Relaxed surfaces of CrTiTa6P8 (Cmm2)

Miller indices refer to the conventional cell with roughly a = 6.5 Å, b = 6.6 Å, c = 11.1 Å. A slab's termination, or an adsorbate's site, needn't be the most stable one. Unless it was free, the lattice is the bulk crystal's, which may come from another functional.

A (001) slab (1 Cr, 8 P, 6 Ta and 1 Ti atoms), relaxed in PBEsol with the first 8 atoms held:
16
Lattice="4.6379 0 0 -0.0246 4.6379 0 0 0 24.2711" pbc="T T F"
Ta 1.158 1.164 10.173
Ta 3.456 3.474 10.173
P 3.475 1.157 11.122
P 1.139 3.481 11.122
Ta 2.319 0 13.015
Ta -0.012 2.319 13.015
P 0 0 13.96
P 2.307 2.319 13.974
Ti 2.307 2.319 7.55
Cr 0 0 7.825
P 2.319 0 8.216
P -0.012 2.319 8.216
Ta 3.475 1.157 15.869
Ta 1.139 3.481 15.869
P 1.155 1.161 16.829
P 3.459 3.477 16.829

A (111) slab (3 Cr, 24 P, 18 Ta and 3 Ti atoms), relaxed in PBEsol with the first 16 atoms held:
48
Lattice="4.6379 0 0 0.0246 12.0401 0 0 0 26.0438" pbc="T T F"
Ta 3.48 2.941 11.73
Ta 0.012 6.009 11.759
Ta 3.507 9.079 11.774
Cr 0.025 12.02 11.755
P 2.319 0.752 12.078
P 1.163 3.814 12.101
P 2.331 6.893 12.128
P 1.157 9.975 12.136
Ta 1.158 2.044 13.878
Ta 2.319 5.116 13.899
Ta 1.156 8.179 13.931
Ti 2.331 11.173 13.914
P 3.475 2.922 14.237
P 4.65 11.899 14.217
P 4.638 5.987 14.263
P 3.505 9.066 14.314
P 2.413 2.489 7.642
Ta 3.578 4.677 7.611
P 1.238 5.611 7.592
Ta 4.626 7.788 7.641
P 2.335 8.706 7.61
P 1.203 11.794 7.614
Ta 3.556 10.9 7.685
Cr 0.048 1.77 7.868
Ta 1.183 3.836 9.535
Ta 2.361 6.918 9.548
Ti 2.384 0.904 9.584
Ta 1.197 9.951 9.586
P 3.485 4.719 9.989
P 0.053 7.78 10.015
P 0.076 1.632 10.059
P 3.543 10.842 10.066
Ta 3.476 1.155 16.049
Cr 4.658 10.25 16.006
Ta 4.602 4.219 16.079
Ta 3.469 7.278 16.089
P 2.301 11.027 16.337
P 1.17 2.047 16.379
P 2.275 5.099 16.415
P 1.127 8.208 16.426
Ta 1.112 0.285 18.059
Ta 2.312 3.327 18.116
Ta 1.059 6.378 18.115
Ti 2.436 9.381 18.103
P 0.1 10.145 18.452
P 3.393 1.134 18.634
P 0.024 4.193 18.658
P 3.356 7.169 18.667

A (110) slab (3 Cr, 24 P, 18 Ta and 3 Ti atoms), relaxed in PBEsol with the first 20 atoms held:
48
Lattice="4.6379 0 0 0 11.111 0 0 0 28.8385" pbc="T T F"
Ta 3.456 2.701 12.088
P 1.139 3.65 12.094
Ta 1.131 8.382 12.102
P 3.481 9.349 12.113
P 2.294 0.815 13.252
Ta 2.294 5.543 13.252
P 4.613 6.488 13.252
Cr 4.613 11.089 13.252
Ta 1.133 2.701 14.415
P 3.45 3.65 14.409
Ta 3.457 8.382 14.401
P 1.108 9.349 14.39
Ti 2.282 0.028 15.57
P 4.601 0.815 15.57
Ta 4.601 5.543 15.57
P 2.282 6.502 15.57
Ta 3.431 2.701 16.726
P 1.114 3.65 16.732
Ta 1.107 8.382 16.74
P 3.456 9.349 16.751
P 1.24 3.63 7.33
Ta 3.558 2.657 7.665
P 2.426 0.654 8.511
P 4.579 6.522 8.51
Ta 2.3 5.47 8.647
Cr 0.043 0.091 8.998
P 1.189 9.273 9.558
Ta 1.148 2.654 9.733
P 3.441 3.649 9.808
Ta 3.543 8.387 9.829
Ti 2.346 0 10.923
Ta 4.633 5.559 10.895
P 2.315 6.513 10.898
P 0.048 0.837 11.064
Cr 4.613 11.096 17.849
P 2.277 0.823 17.91
Ta 2.25 5.532 17.933
P 4.557 6.502 17.854
Ta 1.061 2.693 18.97
P 1.062 9.361 18.968
Ta 3.38 8.331 19.078
P 3.375 3.58 19.244
Ta 4.563 5.627 20.065
P 0.007 0.828 20.153
Ti 2.326 11.013 20.179
P 2.199 6.45 20.383
Ta 0.831 8.4 21.136
P 3.172 9.106 21.62

A (205) slab (6 Cr, 48 P, 36 Ta and 6 Ti atoms), relaxed in PBEsol with the first 48 atoms held:
96
Lattice="6.5764 0 0 3.2882 19.7713 0 0 0 27.5926" pbc="T T F"
P 4.932 12.633 11.126
P 8.22 12.633 11.126
P 3.288 2.821 11.235
P 6.576 2.813 11.223
Ta 1.644 0.929 11.361
Ta 4.932 0.929 11.361
Ti 3.288 10.838 11.394
Cr 6.576 10.809 11.353
P 4.929 15.578 12.552
P 8.224 15.578 12.552
P 6.576 5.749 12.687
P 3.288 5.798 12.654
Ta 3.288 13.687 12.689
Ta 6.576 13.697 12.683
Ta 1.63 3.878 12.79
Ta 4.946 3.878 12.79
P 4.932 9.927 12.964
P 8.22 9.927 12.964
P 3.288 0.107 13.061
P 6.576 0.115 13.073
Cr 3.288 8.104 13.191
Ti 6.576 8.132 13.232
Ta 4.932 17.995 13.199
Ta 8.22 17.995 13.199
P 4.936 12.873 14.39
P 8.217 12.873 14.39
P 3.288 3.044 14.525
P 6.576 3.092 14.493
Ta 3.288 10.992 14.521
Ta 6.576 10.982 14.527
Ta 1.658 1.172 14.628
Ta 4.919 1.172 14.628
P 1.644 7.222 14.802
P 4.932 7.222 14.802
P 3.288 17.173 14.899
P 6.576 17.181 14.911
Cr 6.576 5.399 15.029
Ta 4.932 15.29 15.037
Ta 8.22 15.29 15.037
Ti 3.288 5.427 15.07
P 4.929 10.167 16.228
P 8.224 10.167 16.228
P 3.288 0.387 16.331
P 6.576 0.339 16.363
Ta 3.288 8.276 16.366
Ta 6.576 8.286 16.359
Ta 4.919 18.238 16.466
Ta 8.234 18.238 16.466
P 5.006 17.822 7.626
P 8.146 17.822 7.626
Ti 3.288 16.198 7.795
Cr 6.576 16.24 8.122
P 1.638 1.313 8.834
P 4.938 1.313 8.834
Ta 3.288 19.137 8.984
Ta 6.576 19.165 9.041
P 6.576 5.493 9.339
P 4.893 15.221 9.317
P 8.26 15.221 9.317
P 3.288 5.482 9.354
Ta 1.639 3.673 9.627
Ta 4.937 3.673 9.627
Ti 6.576 13.527 9.62
Cr 3.288 13.65 9.841
P 6.576 8.589 10.735
P 4.918 18.297 10.718
P 8.235 18.297 10.718
P 3.288 8.472 10.837
Ta 6.576 16.405 10.841
Ta 1.647 6.589 10.936
Ta 4.929 6.589 10.936
Ta 3.288 16.392 10.859
Cr 3.288 2.718 16.673
P 3.288 14.49 16.747
P 6.576 14.49 16.748
Ti 6.576 2.622 16.82
P 1.701 4.184 16.904
P 4.876 4.184 16.904
Ta 4.935 12.597 16.861
Ta 8.218 12.597 16.861
Ta 6.576 5.759 17.513
Ta 3.288 5.727 17.851
P 3.288 17.446 18.211
P 6.576 17.455 18.205
P 1.638 7.516 18.309
P 4.939 7.516 18.309
Ta 4.934 15.54 18.323
Ta 8.218 15.54 18.323
P 3.288 11.736 18.54
P 6.576 11.727 18.549
Ta 4.927 9.932 18.616
Ta 8.225 9.932 18.616
Ta 4.926 12.859 19.948
Ta 8.226 12.859 19.948
P 6.576 14.65 20.054
P 3.288 14.66 20.055
